Relaxed surfaces of Zr3SnO8 (P-43m)

Miller indices refer to the conventional cell with roughly a = 5.1 Å. A slab's termination, or an adsorbate's site, needn't be the most stable one. Unless it was free, the lattice is the bulk crystal's, which may come from another functional.

A (111) slab (32 O, 4 Sn and 12 Zr atoms), relaxed in PBEsol with the first 20 atoms held:
48
Lattice="7.2255 0 0 3.6127 6.2575 0 0 0 25.6734" pbc="T T F"
O 1.999 1.154 10.764
O 5.227 1.154 10.764
O 3.613 3.95 10.764
Sn 3.613 2.086 11.423
Zr 7.225 2.086 11.423
Zr 5.419 5.215 11.423
Zr 9.032 5.215 11.423
O 0 0 11.819
O 5.698 3.29 12.274
O 8.753 3.29 12.274
O 7.225 5.936 12.274
O 3.613 2.086 13.4
O 7.225 1.864 13.713
O 5.227 5.326 13.713
O 9.224 5.326 13.713
Sn 0 0 14.372
Zr 3.613 0 14.372
Zr 1.806 3.129 14.372
Zr 5.419 3.129 14.372
O 7.225 4.172 14.769
O 0 0 7.534
O 5.556 3.208 7.84
O 8.895 3.208 7.84
O 7.225 6.099 7.84
Sn 7.225 4.172 8.392
Zr 1.761 1.017 8.539
Zr 5.464 1.017 8.539
Zr 3.613 4.224 8.539
O 3.613 2.086 8.838
O 7.225 1.759 9.38
O 5.136 5.378 9.38
O 9.315 5.378 9.38
O 7.225 4.172 10.41
O 2.071 1.196 15.224
O 5.154 1.196 15.224
O 3.613 3.866 15.224
O 0 0 16.36
O 5.605 3.236 16.608
O 8.846 3.236 16.608
O 7.225 6.042 16.608
Zr 1.796 1.037 17.277
Zr 5.43 1.037 17.277
Zr 3.613 4.184 17.277
Sn 7.225 4.172 17.389
O 3.613 2.086 17.87
O 7.225 1.892 18.124
O 5.251 5.311 18.124
O 9.2 5.311 18.124

A (110) slab (48 O, 6 Sn and 18 Zr atoms), relaxed in PBEsol:
72
Lattice="7.2255 0 0 0 10.2184 0 0 0 25.8382" pbc="T T F"
O 3.22 3.831 7.426
O 3.22 8.94 7.426
O 0.308 1.096 7.586
O 0.308 6.205 7.586
Zr 1.794 2.408 7.842
Zr 1.794 7.517 7.842
Sn 3.875 4.823 9.024
Sn 3.875 9.932 9.024
O 2.426 1.199 9.226
O 1.21 3.592 9.225
O 5.647 3.757 9.239
O 2.426 6.308 9.226
O 1.21 8.701 9.225
O 5.647 8.866 9.239
Zr 7.081 0.137 9.308
Zr 7.081 5.246 9.308
O 5.215 1.141 9.429
O 5.215 6.25 9.429
O 0.087 1.534 10.751
O 3.494 3.967 10.78
O 0.087 6.643 10.751
O 3.494 9.076 10.78
Zr 5.407 2.598 11.037
Zr 5.407 7.707 11.037
Zr 1.845 2.633 11.181
Zr 1.845 7.742 11.181
O 7.203 3.989 11.321
O 7.203 9.099 11.321
O 3.62 1.582 11.511
O 3.62 6.692 11.511
Sn 7.209 0.029 12.919
Zr 3.643 0.123 12.919
O 1.539 1.297 12.919
O 5.693 1.288 12.919
O 2.068 3.794 12.919
O 5.079 3.761 12.919
Sn 7.209 5.138 12.919
Zr 3.643 5.232 12.919
O 1.539 6.406 12.919
O 5.693 6.397 12.919
O 2.068 8.903 12.919
O 5.079 8.871 12.919
O 3.62 1.582 14.328
O 3.62 6.692 14.328
O 7.203 3.989 14.517
O 7.203 9.099 14.517
Zr 1.845 2.633 14.658
Zr 1.845 7.742 14.658
Zr 5.407 2.598 14.801
Zr 5.407 7.707 14.801
O 0.087 1.534 15.087
O 3.494 3.967 15.058
O 0.087 6.643 15.087
O 3.494 9.076 15.058
O 5.215 1.141 16.409
O 5.215 6.25 16.409
Zr 7.081 0.137 16.53
Zr 7.081 5.246 16.53
O 2.426 1.199 16.613
O 1.21 3.592 16.613
O 5.647 3.757 16.599
O 2.426 6.308 16.613
O 1.21 8.701 16.613
O 5.647 8.866 16.599
Sn 3.875 4.823 16.815
Sn 3.875 9.932 16.815
Zr 1.794 2.408 17.996
Zr 1.794 7.517 17.996
O 0.308 1.096 18.252
O 0.308 6.205 18.252
O 3.22 3.831 18.412
O 3.22 8.94 18.412

A (211) slab (40 O, 5 Sn and 15 Zr atoms), relaxed in PBEsol with the first 24 atoms held:
60
Lattice="7.2255 0 0 0 8.8494 0 0 0 26.3611" pbc="T T F"
Zr 1.806 0 11.561
Zr 5.419 0 11.561
O 1.999 2.291 11.672
O 5.227 2.291 11.672
O 2.085 6.751 11.721
O 5.141 6.751 11.721
O 0 0.851 12.282
O 0 5.241 12.382
O 3.613 0.396 12.604
Zr 0 2.95 12.604
Sn 3.613 2.95 12.604
O 3.613 4.927 12.604
Zr 1.806 5.9 13.647
Zr 5.419 5.9 13.647
O 1.528 3.801 13.807
O 5.698 3.801 13.807
O 1.614 8.19 13.757
O 5.611 8.19 13.757
O 3.613 6.751 14.368
O 3.613 2.291 14.468
Sn 0 0 14.689
Zr 3.613 0 14.689
O 0 1.977 14.689
O 0 6.296 14.689
O 1.794 8.6 7.517
O 5.432 8.6 7.517
Sn 3.613 0.122 8.237
O 0 2.381 8.245
Zr 0 0.341 8.371
O 3.613 2.118 8.515
Zr 1.803 2.926 9.563
Zr 5.423 2.926 9.563
O 1.698 5.166 9.577
O 5.527 5.166 9.577
O 1.489 0.93 9.79
O 5.737 0.93 9.79
O 3.613 8.025 10.047
O 3.613 3.785 10.289
O 0 7.806 10.316
Sn 0 5.81 10.44
O 0 3.395 10.588
Zr 3.613 5.848 10.606
Zr 1.816 3.048 15.712
Zr 5.409 3.048 15.712
O 1.983 5.245 15.757
O 5.243 5.245 15.757
O 2.057 0.993 16.138
O 5.168 0.993 16.138
O 3.613 7.806 16.537
O 0 7.996 16.469
O 0 3.732 16.613
Zr 0 5.891 16.694
O 3.613 3.592 16.816
Sn 3.613 5.803 16.879
O 1.734 6.519 17.921
O 5.492 6.519 17.921
Zr 1.837 8.601 17.868
Zr 5.388 8.601 17.868
O 0 0.228 18.669
O 3.613 0.189 18.744

A (100) slab (16 O, 2 Sn and 6 Zr atoms), relaxed in PBEsol with the first 8 atoms held:
24
Lattice="5.1092 0 0 0 5.1092 0 0 0 24.8855" pbc="T T F"
Sn 0 0 11.135
Zr 2.555 2.555 11.135
O 1.141 1.141 12.276
O 3.968 3.968 12.276
O 3.635 1.474 12.609
O 1.474 3.635 12.609
Zr 2.555 0 13.69
Zr 0 2.555 13.69
O 3.872 1.237 7.586
O 1.237 3.872 7.586
Zr 2.555 0 8.525
Zr 0 2.555 8.525
O 1.423 1.423 9.461
O 3.686 3.686 9.461
O 3.903 1.206 10.13
O 1.206 3.903 10.13
O 1.486 1.486 14.647
O 3.623 3.623 14.647
O 3.946 1.163 15.343
O 1.163 3.946 15.343
Zr 2.555 2.555 16.182
Sn 0 0 16.493
O 1.304 1.304 17.252
O 3.805 3.805 17.252
